Relaxed crystal structures

Sr2VO(AsO4)2 (Cc), relaxed in HSE06:
{"group": "Cc", "cell": {"a": 7.5, "b": 16.285, "c": 6.92, "beta": 119.73}, "sites": [["Sr", "4a", 0, 0.0439, 0], ["Sr", "4a", 0.003, 0.3764, 0.4989], ["V", "4a", 0.222, 0.2441, 0.2213], ["As", "4a", 0.003, 0.4217, 0.002], ["As", "4a", 0.0031, 0.1625, 0.5033], ["O", "4a", 0.1152, 0.1026, 0.7293], ["O", "4a", 0.1396, 0.3599, 0.2288], ["O", "4a", 0.1697, 0.2258, 0.4761], ["O", "4a", 0.1723, 0.4811, 0.9812], ["O", "4a", 0.3314, 0.0218, 0.5263], ["O", "4a", 0.3431, 0.2701, 0.0279], ["O", "4a", 0.3735, 0.1389, 0.2726], ["O", "4a", 0.3869, 0.3981, 0.779], ["O", "4a", 0.5079, 0.2881, 0.5148]]}

V5O9 (P-1), relaxed in HSE06:
{"group": "P-1", "cell": {"a": 5.497, "b": 6.93, "c": 8.412, "alpha": 70.8, "beta": 74.85, "gamma": 72.12}, "sites": [["V", "1a", 0, 0, 0], ["V", "1c", 0, 0.5, 0], ["V", "2i", 0.2634, 0.1842, 0.5769], ["V", "2i", 0.2786, 0.6771, 0.5864], ["V", "2i", 0.3684, 0.663, 0.191], ["V", "2i", 0.3619, 0.1392, 0.2165], ["O", "2i", 0.0324, 0.6899, 0.7543], ["O", "2i", 0.0576, 0.7025, 0.4245], ["O", "2i", 0.1008, 0.6882, 0.0822], ["O", "2i", 0.2581, 0.9537, 0.1438], ["O", "2i", 0.2809, 0.9996, 0.7934], ["O", "2i", 0.3145, 0.9611, 0.4674], ["O", "2i", 0.3724, 0.3445, 0.9777], ["O", "2i", 0.4104, 0.3508, 0.3272], ["O", "2i", 0.4196, 0.3689, 0.6325]]}

VO2 (C2), relaxed in HSE06:
{"group": "C2", "cell": {"a": 12.088, "b": 3.706, "c": 6.374, "beta": 106.92}, "sites": [["V", "4c", 0.102, 0, 0.1838], ["V", "4c", 0.1944, 0.0513, 0.7714], ["O", "4c", 0.0574, 0.0397, 0.8716], ["O", "4c", 0.1345, 0.5465, 0.2056], ["O", "4c", 0.1365, 0.0518, 0.5067], ["O", "4c", 0.2367, 0.5496, 0.8461]]}

SrV4O8 (C2/m), relaxed in HSE06:
{"group": "C2/m", "cell": {"a": 10.051, "b": 5.93, "c": 7.788, "beta": 130.29}, "sites": [["Sr", "2a", 0, 0, 0], ["V", "4h", 0, 0.2426, 0.5], ["V", "4i", 0.2727, 0, 0.5337], ["O", "4i", 0.0134, 0, 0.3381], ["O", "4i", 0.4975, 0, 0.6717], ["O", "8j", 0.2411, 0.2438, 0.3267]]}

SrV4O10 (P-1), relaxed in HSE06:
{"group": "P-1", "cell": {"a": 6.144, "b": 7.304, "c": 9.01, "alpha": 89.79, "beta": 87.51, "gamma": 72.59}, "sites": [["Sr", "2i", 0.1827, 0.2072, 0.0158], ["V", "2i", 0.1164, 0.9661, 0.6632], ["V", "2i", 0.1343, 0.4707, 0.6616], ["V", "2i", 0.4569, 0.3807, 0.3394], ["V", "2i", 0.476, 0.8878, 0.3347], ["O", "2i", 0.0726, 0.4924, 0.8406], ["O", "2i", 0.0814, 0.9662, 0.8437], ["O", "2i", 0.1539, 0.9661, 0.3942], ["O", "2i", 0.1777, 0.453, 0.41], ["O", "2i", 0.1977, 0.1919, 0.6462], ["O", "2i", 0.2036, 0.7067, 0.6314], ["O", "2i", 0.4338, 0.363, 0.1658], ["O", "2i", 0.4532, 0.9196, 0.1561], ["O", "2i", 0.4686, 0.8769, 0.6023], ["O", "2i", 0.4686, 0.3886, 0.6361]]}

V5O9 (P-1), relaxed in PBE0:
{"group": "P-1", "cell": {"a": 5.496, "b": 6.93, "c": 8.412, "alpha": 70.82, "beta": 74.83, "gamma": 72.15}, "sites": [["V", "1a", 0, 0, 0], ["V", "1c", 0, 0.5, 0], ["V", "2i", 0.263, 0.1843, 0.5768], ["V", "2i", 0.2787, 0.677, 0.5866], ["V", "2i", 0.3685, 0.663, 0.1909], ["V", "2i", 0.362, 0.139, 0.2166], ["O", "2i", 0.0323, 0.6903, 0.7543], ["O", "2i", 0.0577, 0.7022, 0.4247], ["O", "2i", 0.1006, 0.688, 0.0825], ["O", "2i", 0.2583, 0.9535, 0.1437], ["O", "2i", 0.2808, 0.9997, 0.7932], ["O", "2i", 0.3143, 0.961, 0.4676], ["O", "2i", 0.3725, 0.3447, 0.9776], ["O", "2i", 0.4104, 0.3507, 0.3272], ["O", "2i", 0.4195, 0.3689, 0.6326]]}

VO (Pmmn), relaxed in HSE06:
{"group": "Pmmn", "origin": 2, "cell": {"a": 3.138, "b": 4.274, "c": 2.938}, "sites": [["V", "2a", 0.25, 0.25, 0.2126], ["O", "2b", 0.25, 0.75, 0.2829]]}

SrV4O9 (P4/n), relaxed in HSE06:
{"group": "P4/n", "origin": 2, "cell": {"a": 8.314, "c": 5.505}, "sites": [["Sr", "2c", 0.25, 0.25, 0.3593], ["V", "8g", 0.0357, 0.6597, 0.1138], ["O", "2a", 0.25, 0.75, 0], ["O", "8g", 0.0029, 0.6757, 0.3973], ["O", "8g", 0.0422, 0.1423, 0.0367]]}

SrV3O7 (Pmmn), relaxed in HSE06:
{"group": "Pmmn", "origin": 2, "cell": {"a": 5.268, "b": 10.412, "c": 5.595}, "sites": [["Sr", "2a", 0.25, 0.25, 0.1449], ["V", "2b", 0.25, 0.75, 0.4231], ["V", "4e", 0.25, 0.0197, 0.616], ["O", "2b", 0.25, 0.75, 0.1366], ["O", "4e", 0.25, 0.0576, 0.8932], ["O", "8g", 0.0133, 0.6196, 0.5468]]}

Sr2V3O9 (Cc), relaxed in HSE06:
{"group": "Cc", "cell": {"a": 7.542, "b": 16.207, "c": 6.987, "beta": 119.34}, "sites": [["Sr", "4a", 0, 0.0483, 0], ["Sr", "4a", 0.0039, 0.3749, 0.5017], ["V", "4a", 0.002, 0.4206, 0.0018], ["V", "4a", 0.0027, 0.1601, 0.5036], ["V", "4a", 0.2184, 0.2443, 0.2185], ["O", "4a", 0.0061, 0.2119, 0.0138], ["O", "4a", 0.1164, 0.099, 0.7259], ["O", "4a", 0.1418, 0.3598, 0.236], ["O", "4a", 0.1635, 0.4817, 0.9743], ["O", "4a", 0.167, 0.2232, 0.4687], ["O", "4a", 0.3385, 0.2749, 0.0337], ["O", "4a", 0.3404, 0.0197, 0.5321], ["O", "4a", 0.3648, 0.139, 0.2655], ["O", "4a", 0.3886, 0.4022, 0.7838]]}

V4O7 (P-1), relaxed in HSE06:
{"group": "P-1", "cell": {"a": 5.524, "b": 6.832, "c": 6.96, "alpha": 63.45, "beta": 71.35, "gamma": 76.33}, "sites": [["V", "2i", 0.1873, 0.0991, 0.2572], ["V", "2i", 0.1874, 0.104, 0.7538], ["V", "2i", 0.2704, 0.6344, 0.5922], ["V", "2i", 0.2834, 0.628, 0.0859], ["O", "2i", 0.0291, 0.1687, 0.0151], ["O", "2i", 0.0898, 0.4077, 0.2492], ["O", "2i", 0.1639, 0.7735, 0.3016], ["O", "2i", 0.1999, 0.9458, 0.573], ["O", "2i", 0.3575, 0.3267, 0.5942], ["O", "2i", 0.4028, 0.5247, 0.8489], ["O", "2i", 0.451, 0.8888, 0.8721]]}

V6O13 (C2/m), relaxed in HSE06:
{"group": "C2/m", "cell": {"a": 11.895, "b": 3.639, "c": 10.167, "beta": 100.92}, "sites": [["V", "4i", 0.0859, 0, 0.6415], ["V", "4i", 0.1471, 0, 0.0044], ["V", "4i", 0.2147, 0, 0.3634], ["O", "2a", 0, 0, 0], ["O", "4i", 0.0581, 0, 0.4039], ["O", "4i", 0.1129, 0, 0.8032], ["O", "4i", 0.1774, 0, 0.1998], ["O", "4i", 0.2457, 0, 0.59], ["O", "4i", 0.3205, 0, 0.9989], ["O", "4i", 0.3814, 0, 0.3833]]}

V6O13 (C2), relaxed in HSE06:
{"group": "C2", "cell": {"a": 11.951, "b": 3.653, "c": 10.146, "beta": 100.99}, "sites": [["V", "4c", 0.0853, 0.0002, 0.6409], ["V", "4c", 0.1457, 0.028, 0.0052], ["V", "4c", 0.2153, 0, 0.3642], ["O", "2a", 0, -0.0397, 0], ["O", "4c", 0.0582, 0.0004, 0.405], ["O", "4c", 0.1109, 0.0014, 0.8027], ["O", "4c", 0.1759, 0.0014, 0.2003], ["O", "4c", 0.2451, -0.0001, 0.5897], ["O", "4c", 0.319, -0.0132, 0.9994], ["O", "4c", 0.381, 0.0001, 0.3832]]}

Sr3V2O7 (I4/mmm), relaxed in HSE06:
{"group": "I4/mmm", "cell": {"a": 3.905, "c": 19.643}, "sites": [["Sr", "2a", 0, 0, 0], ["Sr", "4e", 0, 0, 0.1801], ["V", "4e", 0, 0, 0.4025], ["O", "2b", 0, 0, 0.5], ["O", "4e", 0, 0, 0.3089], ["O", "8g", 0, 0.5, 0.0954]]}

Sr3V2O7 (I4/mmm), relaxed in HSE06:
{"group": "I4/mmm", "cell": {"a": 3.861, "c": 20.033}, "sites": [["Sr", "2a", 0, 0, 0], ["Sr", "4e", 0, 0, 0.183], ["V", "4e", 0, 0, 0.4029], ["O", "2b", 0, 0, 0.5], ["O", "4e", 0, 0, 0.3081], ["O", "8g", 0, 0.5, 0.0956]]}
